Relaxed structures from a DFT study of the reaction SiHCl3(g) → SiHCl2* + Cl* (dissociative adsorption; SiHCl2 goes to the C atom and Cl to the Si atom) at an atom of a step's edge and a top atom bonded to it (bare C and bare Si) on otherwise H-covered 4H-SiC(0001) with bilayer steps

They can include metastable forms and reference structures, such as a clean host or a free molecule. Learned potentials proposed many of the starting structures, and made any amorphous part.

A slab (C80Cl3H63Si81), relaxed in r2SCAN+rVV10 with the first 96 atoms held:
227
Lattice="12.2996 0 0 0 21.3035 0 0 0 25" pbc="T T F"
H 0 1.775 6
H 3.075 1.775 6
H 6.15 1.775 6
H 9.225 1.775 6
H 1.537 4.438 6
H 4.612 4.438 6
H 7.687 4.438 6
H 10.762 4.438 6
H 0 7.101 6
H 3.075 7.101 6
H 6.15 7.101 6
H 9.225 7.101 6
H 1.537 9.764 6
H 4.612 9.764 6
H 7.687 9.764 6
H 10.762 9.764 6
H 0 12.427 6
H 3.075 12.427 6
H 6.15 12.427 6
H 9.225 12.427 6
H 1.537 15.09 6
H 4.612 15.09 6
H 7.687 15.09 6
H 10.762 15.09 6
H 0 17.753 6
H 3.075 17.753 6
H 6.15 17.753 6
H 9.225 17.753 6
H 1.537 20.416 6
H 4.612 20.416 6
H 7.687 20.416 6
H 10.762 20.416 6
C 0 1.775 7.08
C 3.075 1.775 7.08
C 6.15 1.775 7.08
C 9.225 1.775 7.08
C 1.537 4.438 7.08
C 4.612 4.438 7.08
C 7.687 4.438 7.08
C 10.762 4.438 7.08
C 0 7.101 7.08
C 3.075 7.101 7.08
C 6.15 7.101 7.08
C 9.225 7.101 7.08
C 1.537 9.764 7.08
C 4.612 9.764 7.08
C 7.687 9.764 7.08
C 10.762 9.764 7.08
C 0 12.427 7.08
C 3.075 12.427 7.08
C 6.15 12.427 7.08
C 9.225 12.427 7.08
C 1.537 15.09 7.08
C 4.612 15.09 7.08
C 7.687 15.09 7.08
C 10.762 15.09 7.08
C 0 17.753 7.08
C 3.075 17.753 7.08
C 6.15 17.753 7.08
C 9.225 17.753 7.08
C 1.537 20.416 7.08
C 4.612 20.416 7.08
C 7.687 20.416 7.08
C 10.762 20.416 7.08
Si 0 0 7.707
Si 3.075 0 7.707
Si 6.15 0 7.707
Si 9.225 0 7.707
Si 1.537 2.663 7.707
Si 4.612 2.663 7.707
Si 7.687 2.663 7.707
Si 10.762 2.663 7.707
Si 0 5.326 7.707
Si 3.075 5.326 7.707
Si 6.15 5.326 7.707
Si 9.225 5.326 7.707
Si 1.537 7.989 7.707
Si 4.612 7.989 7.707
Si 7.687 7.989 7.707
Si 10.762 7.989 7.707
Si 0 10.652 7.707
Si 3.075 10.652 7.707
Si 6.15 10.652 7.707
Si 9.225 10.652 7.707
Si 1.537 13.315 7.707
Si 4.612 13.315 7.707
Si 7.687 13.315 7.707
Si 10.762 13.315 7.707
Si 0 15.978 7.707
Si 3.075 15.978 7.707
Si 6.15 15.978 7.707
Si 9.225 15.978 7.707
Si 1.537 18.641 7.707
Si 4.612 18.641 7.707
Si 7.687 18.641 7.707
Si 10.762 18.641 7.707
C 0 0.006 9.546
C 3.075 0.007 9.546
C 6.15 0.007 9.547
C 9.225 0.007 9.546
C 1.537 2.649 9.578
C 10.762 2.65 9.579
C 4.613 2.65 9.579
C 7.687 2.651 9.58
C 0 5.297 9.601
C 3.075 5.297 9.6
C 6.15 5.297 9.608
C 9.225 5.297 9.602
C 1.537 7.969 9.601
C 4.61 7.975 9.592
C 7.687 7.967 9.603
C 10.762 7.969 9.603
C 0 10.645 9.608
C 3.073 10.648 9.607
C 6.153 10.646 9.607
C 9.229 10.646 9.609
C 1.537 13.322 9.593
C 4.613 13.319 9.597
C 7.688 13.322 9.592
C 10.762 13.321 9.596
C 0 15.995 9.6
C 3.075 15.995 9.6
C 6.15 15.995 9.6
C 9.225 15.996 9.6
C 1.538 18.677 9.65
C 4.613 18.677 9.65
C 7.687 18.677 9.65
C 10.762 18.677 9.649
Si 0 1.756 10.172
Si 3.075 1.757 10.172
Si 6.15 1.757 10.172
Si 9.225 1.757 10.172
Si 1.538 4.401 10.23
Si 4.608 4.401 10.231
Si 7.689 4.401 10.233
Si 10.764 4.401 10.23
Si 0.003 7.068 10.233
Si 3.078 7.07 10.232
Si 6.139 7.071 10.218
Si 9.227 7.066 10.232
Si 1.542 9.748 10.243
Si 7.689 9.75 10.218
Si 10.767 9.746 10.243
Si 0.002 12.429 10.205
Si 3.075 12.427 10.218
Si 6.15 12.428 10.215
Si 9.223 12.433 10.205
Si 1.538 15.099 10.213
Si 4.612 15.098 10.215
Si 7.687 15.099 10.212
Si 10.762 15.101 10.213
Si 0 17.772 10.244
Si 3.075 17.771 10.244
Si 6.15 17.771 10.244
Si 9.225 17.772 10.244
Si 4.608 9.766 10.29
Si 1.538 20.496 10.256
Si 4.613 20.497 10.257
Si 7.687 20.497 10.257
Si 10.762 20.496 10.256
H -0.001 12.463 11.697
H 3.06 12.477 11.706
H 6.17 12.476 11.701
H 9.22 12.46 11.699
H 1.536 15.094 11.704
H 4.613 15.097 11.705
H 7.688 15.091 11.703
H 10.762 15.094 11.704
H 0 17.737 11.736
H 3.075 17.737 11.736
H 6.15 17.737 11.736
H 9.225 17.737 11.736
C -0.001 1.587 12.048
C 3.075 1.589 12.048
C 6.15 1.59 12.049
C 9.225 1.588 12.048
C 1.535 4.292 12.118
C 4.613 4.296 12.118
C 7.689 4.295 12.122
C 10.763 4.294 12.118
C 0.001 6.994 12.121
C 3.067 6.99 12.119
C 9.228 6.993 12.122
C 1.542 9.638 12.114
C 7.69 9.634 12.114
C 10.763 9.637 12.12
C 4.605 9.662 12.121
C 6.158 6.993 12.152
Si 1.538 0.519 12.346
Si 4.612 0.52 12.346
Si 7.687 0.52 12.347
Si 10.762 0.518 12.346
Si 6.088 8.814 12.495
H 1.549 10.655 12.531
H 7.655 10.657 12.509
H 10.763 10.652 12.542
Si 0.001 3.362 12.719
Si 3.073 3.364 12.719
Si 6.149 3.365 12.72
Si 9.228 3.362 12.72
Si 1.539 6.088 12.732
Si 4.593 6.087 12.734
Si 7.702 6.082 12.741
Si 10.769 6.086 12.734
Si 0.011 8.773 12.748
Si 3.113 8.799 12.72
Si 9.231 8.766 12.746
H 1.538 21.203 13.698
H 4.613 21.204 13.698
H 7.687 21.203 13.699
H 10.761 21.201 13.698
H 12.298 3.349 14.21
H 3.075 3.352 14.209
H 6.149 3.354 14.211
H 9.228 3.35 14.211
H 1.534 6.09 14.224
H 4.602 6.083 14.227
H 7.704 6.089 14.234
H 10.762 6.096 14.225
H 0.002 8.775 14.239
H 3.066 8.757 14.217
H 9.221 8.778 14.237
H 4.063 10.963 14.623
Cl 6.723 12.139 14.699
Cl 6.104 8.879 15.031
Si 5.331 10.816 15.324
Cl 5.095 10.943 17.33

A slab (C80Cl3H63Si81), relaxed in r2SCAN+rVV10 with the first 96 atoms held:
227
Lattice="12.2996 0 0 0 21.3035 0 0 0 25" pbc="T T F"
H 0 1.775 6
H 3.075 1.775 6
H 6.15 1.775 6
H 9.225 1.775 6
H 1.537 4.438 6
H 4.612 4.438 6
H 7.687 4.438 6
H 10.762 4.438 6
H 0 7.101 6
H 3.075 7.101 6
H 6.15 7.101 6
H 9.225 7.101 6
H 1.537 9.764 6
H 4.612 9.764 6
H 7.687 9.764 6
H 10.762 9.764 6
H 0 12.427 6
H 3.075 12.427 6
H 6.15 12.427 6
H 9.225 12.427 6
H 1.537 15.09 6
H 4.612 15.09 6
H 7.687 15.09 6
H 10.762 15.09 6
H 0 17.753 6
H 3.075 17.753 6
H 6.15 17.753 6
H 9.225 17.753 6
H 1.537 20.416 6
H 4.612 20.416 6
H 7.687 20.416 6
H 10.762 20.416 6
C 0 1.775 7.08
C 3.075 1.775 7.08
C 6.15 1.775 7.08
C 9.225 1.775 7.08
C 1.537 4.438 7.08
C 4.612 4.438 7.08
C 7.687 4.438 7.08
C 10.762 4.438 7.08
C 0 7.101 7.08
C 3.075 7.101 7.08
C 6.15 7.101 7.08
C 9.225 7.101 7.08
C 1.537 9.764 7.08
C 4.612 9.764 7.08
C 7.687 9.764 7.08
C 10.762 9.764 7.08
C 0 12.427 7.08
C 3.075 12.427 7.08
C 6.15 12.427 7.08
C 9.225 12.427 7.08
C 1.537 15.09 7.08
C 4.612 15.09 7.08
C 7.687 15.09 7.08
C 10.762 15.09 7.08
C 0 17.753 7.08
C 3.075 17.753 7.08
C 6.15 17.753 7.08
C 9.225 17.753 7.08
C 1.537 20.416 7.08
C 4.612 20.416 7.08
C 7.687 20.416 7.08
C 10.762 20.416 7.08
Si 0 0 7.707
Si 3.075 0 7.707
Si 6.15 0 7.707
Si 9.225 0 7.707
Si 1.537 2.663 7.707
Si 4.612 2.663 7.707
Si 7.687 2.663 7.707
Si 10.762 2.663 7.707
Si 0 5.326 7.707
Si 3.075 5.326 7.707
Si 6.15 5.326 7.707
Si 9.225 5.326 7.707
Si 1.537 7.989 7.707
Si 4.612 7.989 7.707
Si 7.687 7.989 7.707
Si 10.762 7.989 7.707
Si 0 10.652 7.707
Si 3.075 10.652 7.707
Si 6.15 10.652 7.707
Si 9.225 10.652 7.707
Si 1.537 13.315 7.707
Si 4.612 13.315 7.707
Si 7.687 13.315 7.707
Si 10.762 13.315 7.707
Si 0 15.978 7.707
Si 3.075 15.978 7.707
Si 6.15 15.978 7.707
Si 9.225 15.978 7.707
Si 1.537 18.641 7.707
Si 4.612 18.641 7.707
Si 7.687 18.641 7.707
Si 10.762 18.641 7.707
C 0 0.006 9.546
C 3.075 0.007 9.546
C 6.15 0.007 9.547
C 9.225 0.007 9.546
C 1.537 2.649 9.578
C 10.762 2.65 9.579
C 4.613 2.65 9.579
C 7.687 2.651 9.58
C 0 5.297 9.601
C 3.075 5.296 9.598
C 6.15 5.298 9.609
C 9.225 5.297 9.602
C 1.537 7.969 9.601
C 4.61 7.975 9.592
C 7.687 7.967 9.603
C 10.762 7.969 9.603
C 0 10.645 9.608
C 3.072 10.648 9.607
C 6.152 10.646 9.608
C 9.229 10.646 9.609
C 1.537 13.322 9.593
C 4.613 13.319 9.598
C 7.688 13.322 9.592
C 10.762 13.321 9.596
C 0 15.995 9.6
C 3.075 15.994 9.6
C 6.15 15.995 9.6
C 9.225 15.996 9.6
C 1.538 18.677 9.649
C 4.613 18.677 9.65
C 7.687 18.677 9.65
C 10.762 18.677 9.649
Si 0 1.756 10.172
Si 3.075 1.757 10.172
Si 6.15 1.757 10.173
Si 9.225 1.757 10.172
Si 1.538 4.401 10.23
Si 4.608 4.401 10.231
Si 7.689 4.401 10.233
Si 10.764 4.401 10.23
Si 0.004 7.068 10.233
Si 3.078 7.069 10.231
Si 6.139 7.072 10.219
Si 9.228 7.066 10.232
Si 1.542 9.747 10.245
Si 7.689 9.75 10.216
Si 10.767 9.745 10.243
Si 0.002 12.429 10.205
Si 3.074 12.426 10.219
Si 6.15 12.428 10.21
Si 9.224 12.433 10.204
Si 1.538 15.099 10.213
Si 4.612 15.098 10.214
Si 7.687 15.1 10.212
Si 10.763 15.101 10.213
Si 0 17.772 10.244
Si 3.075 17.771 10.244
Si 6.15 17.771 10.244
Si 9.225 17.772 10.244
Si 4.605 9.766 10.29
Si 1.538 20.496 10.257
Si 4.613 20.497 10.257
Si 7.687 20.497 10.257
Si 10.762 20.496 10.257
H -0.001 12.463 11.698
H 3.061 12.476 11.707
H 6.174 12.479 11.699
H 9.22 12.461 11.698
H 1.537 15.094 11.704
H 4.613 15.096 11.705
H 7.688 15.091 11.703
H 10.762 15.094 11.704
H 0 17.737 11.736
H 3.075 17.736 11.736
H 6.15 17.736 11.736
H 9.225 17.737 11.736
C -0.001 1.587 12.048
C 3.075 1.589 12.048
C 6.15 1.59 12.049
C 9.225 1.588 12.048
C 1.535 4.292 12.117
C 4.613 4.297 12.119
C 7.689 4.295 12.122
C 10.763 4.294 12.118
C 0.001 6.994 12.121
C 3.067 6.988 12.113
C 9.228 6.992 12.122
C 1.543 9.637 12.116
C 7.689 9.634 12.114
C 10.763 9.636 12.12
C 4.602 9.664 12.121
C 6.158 6.994 12.155
Si 1.538 0.52 12.346
Si 4.613 0.521 12.347
Si 7.687 0.52 12.347
Si 10.762 0.518 12.346
Si 6.084 8.814 12.497
H 1.554 10.653 12.536
H 7.669 10.662 12.498
H 10.764 10.652 12.542
Si 0.001 3.362 12.719
Si 3.073 3.365 12.719
Si 6.149 3.365 12.721
Si 9.228 3.362 12.721
Si 1.541 6.088 12.73
Si 4.591 6.088 12.734
Si 7.702 6.082 12.743
Si 10.77 6.086 12.734
Si 0.012 8.773 12.749
Si 3.112 8.795 12.725
Si 9.232 8.765 12.746
H 1.539 21.202 13.698
H 4.613 21.204 13.698
H 7.688 21.203 13.699
H 10.761 21.201 13.698
H 6.128 11.67 13.776
H 12.298 3.349 14.21
H 3.075 3.352 14.209
H 6.149 3.354 14.211
H 9.228 3.35 14.211
H 1.537 6.091 14.223
H 4.599 6.088 14.227
H 7.705 6.089 14.236
H 10.762 6.095 14.226
H 3.066 8.721 14.214
H 0 8.775 14.24
H 9.219 8.779 14.238
Cl 6.079 9.018 15.015
Si 5.65 11.087 15.025
Cl 3.69 11.397 15.353
Cl 6.719 11.784 16.601

A slab (C80Cl3H63Si81), relaxed in r2SCAN+rVV10 with the first 96 atoms held:
227
Lattice="12.2996 0 0 0 21.3035 0 0 0 25" pbc="T T F"
H 0 1.775 6
H 3.075 1.775 6
H 6.15 1.775 6
H 9.225 1.775 6
H 1.537 4.438 6
H 4.612 4.438 6
H 7.687 4.438 6
H 10.762 4.438 6
H 0 7.101 6
H 3.075 7.101 6
H 6.15 7.101 6
H 9.225 7.101 6
H 1.537 9.764 6
H 4.612 9.764 6
H 7.687 9.764 6
H 10.762 9.764 6
H 0 12.427 6
H 3.075 12.427 6
H 6.15 12.427 6
H 9.225 12.427 6
H 1.537 15.09 6
H 4.612 15.09 6
H 7.687 15.09 6
H 10.762 15.09 6
H 0 17.753 6
H 3.075 17.753 6
H 6.15 17.753 6
H 9.225 17.753 6
H 1.537 20.416 6
H 4.612 20.416 6
H 7.687 20.416 6
H 10.762 20.416 6
C 0 1.775 7.08
C 3.075 1.775 7.08
C 6.15 1.775 7.08
C 9.225 1.775 7.08
C 1.537 4.438 7.08
C 4.612 4.438 7.08
C 7.687 4.438 7.08
C 10.762 4.438 7.08
C 0 7.101 7.08
C 3.075 7.101 7.08
C 6.15 7.101 7.08
C 9.225 7.101 7.08
C 1.537 9.764 7.08
C 4.612 9.764 7.08
C 7.687 9.764 7.08
C 10.762 9.764 7.08
C 0 12.427 7.08
C 3.075 12.427 7.08
C 6.15 12.427 7.08
C 9.225 12.427 7.08
C 1.537 15.09 7.08
C 4.612 15.09 7.08
C 7.687 15.09 7.08
C 10.762 15.09 7.08
C 0 17.753 7.08
C 3.075 17.753 7.08
C 6.15 17.753 7.08
C 9.225 17.753 7.08
C 1.537 20.416 7.08
C 4.612 20.416 7.08
C 7.687 20.416 7.08
C 10.762 20.416 7.08
Si 0 0 7.707
Si 3.075 0 7.707
Si 6.15 0 7.707
Si 9.225 0 7.707
Si 1.537 2.663 7.707
Si 4.612 2.663 7.707
Si 7.687 2.663 7.707
Si 10.762 2.663 7.707
Si 0 5.326 7.707
Si 3.075 5.326 7.707
Si 6.15 5.326 7.707
Si 9.225 5.326 7.707
Si 1.537 7.989 7.707
Si 4.612 7.989 7.707
Si 7.687 7.989 7.707
Si 10.762 7.989 7.707
Si 0 10.652 7.707
Si 3.075 10.652 7.707
Si 6.15 10.652 7.707
Si 9.225 10.652 7.707
Si 1.537 13.315 7.707
Si 4.612 13.315 7.707
Si 7.687 13.315 7.707
Si 10.762 13.315 7.707
Si 0 15.978 7.707
Si 3.075 15.978 7.707
Si 6.15 15.978 7.707
Si 9.225 15.978 7.707
Si 1.537 18.641 7.707
Si 4.612 18.641 7.707
Si 7.687 18.641 7.707
Si 10.762 18.641 7.707
C 0 0.006 9.546
C 3.075 0.007 9.546
C 6.15 0.007 9.547
C 9.225 0.007 9.546
C 1.537 2.649 9.578
C 10.762 2.65 9.579
C 4.613 2.65 9.579
C 7.687 2.651 9.58
C 0 5.298 9.601
C 3.075 5.296 9.599
C 6.15 5.298 9.609
C 9.225 5.297 9.602
C 1.537 7.969 9.601
C 4.61 7.974 9.592
C 7.687 7.967 9.604
C 10.762 7.969 9.603
C 0 10.645 9.608
C 3.072 10.648 9.607
C 6.152 10.646 9.608
C 9.229 10.646 9.609
C 1.537 13.322 9.594
C 4.613 13.319 9.598
C 7.688 13.322 9.592
C 10.762 13.321 9.596
C 0 15.995 9.6
C 3.075 15.994 9.6
C 6.15 15.995 9.6
C 9.225 15.995 9.6
C 1.538 18.677 9.65
C 4.613 18.677 9.65
C 7.687 18.677 9.65
C 10.762 18.677 9.65
Si 0.001 1.756 10.172
Si 3.075 1.757 10.172
Si 6.15 1.757 10.173
Si 9.225 1.757 10.172
Si 1.538 4.401 10.23
Si 4.608 4.401 10.231
Si 7.689 4.401 10.233
Si 10.764 4.401 10.23
Si 0.004 7.068 10.233
Si 3.078 7.069 10.231
Si 6.139 7.072 10.219
Si 9.228 7.066 10.232
Si 1.542 9.747 10.245
Si 7.689 9.749 10.217
Si 10.767 9.745 10.243
Si 0.002 12.429 10.206
Si 3.074 12.426 10.219
Si 6.151 12.428 10.211
Si 9.224 12.433 10.204
Si 1.538 15.099 10.213
Si 4.613 15.098 10.215
Si 7.687 15.1 10.212
Si 10.763 15.101 10.214
Si 0 17.771 10.244
Si 3.075 17.771 10.244
Si 6.15 17.771 10.244
Si 9.225 17.772 10.244
Si 4.605 9.766 10.29
Si 1.538 20.496 10.257
Si 4.613 20.497 10.257
Si 7.687 20.497 10.257
Si 10.762 20.496 10.257
H -0.001 12.463 11.698
H 3.06 12.476 11.707
H 6.174 12.48 11.7
H 9.22 12.46 11.698
H 1.537 15.094 11.704
H 4.614 15.096 11.706
H 7.688 15.09 11.703
H 10.762 15.093 11.704
H 0 17.737 11.736
H 3.075 17.736 11.736
H 6.15 17.736 11.736
H 9.225 17.736 11.736
C 0 1.587 12.048
C 3.076 1.589 12.048
C 6.15 1.59 12.049
C 9.225 1.588 12.048
C 1.536 4.292 12.117
C 4.613 4.297 12.119
C 7.69 4.295 12.122
C 10.763 4.294 12.118
C 0.001 6.994 12.121
C 3.067 6.988 12.113
C 9.228 6.992 12.122
C 1.543 9.638 12.116
C 7.689 9.633 12.115
C 10.763 9.636 12.12
C 4.602 9.664 12.121
C 6.159 6.994 12.156
Si 1.538 0.52 12.346
Si 4.613 0.521 12.347
Si 7.687 0.52 12.347
Si 10.763 0.518 12.346
Si 6.084 8.814 12.5
H 1.555 10.654 12.536
H 7.67 10.661 12.499
H 10.764 10.651 12.542
Si 0.002 3.362 12.719
Si 3.073 3.365 12.719
Si 6.149 3.365 12.721
Si 9.228 3.362 12.721
Si 1.541 6.088 12.731
Si 4.592 6.089 12.734
Si 7.702 6.082 12.743
Si 10.77 6.086 12.734
Si 0.012 8.773 12.749
Si 3.112 8.795 12.725
Si 9.232 8.764 12.747
H 1.539 21.204 13.698
H 4.613 21.205 13.699
H 7.687 21.204 13.699
H 10.761 21.202 13.698
H 6.139 11.676 13.758
H -0.001 3.349 14.21
H 9.228 3.35 14.211
H 3.075 3.352 14.209
H 6.149 3.354 14.212
H 1.538 6.091 14.223
H 4.599 6.088 14.227
H 7.706 6.088 14.237
H 10.762 6.095 14.226
H 3.066 8.721 14.215
H 0 8.775 14.24
H 9.22 8.777 14.238
Cl 6.074 9.033 15.013
Si 5.639 11.103 15.002
Cl 3.676 11.419 15.303
Cl 6.684 11.81 16.589
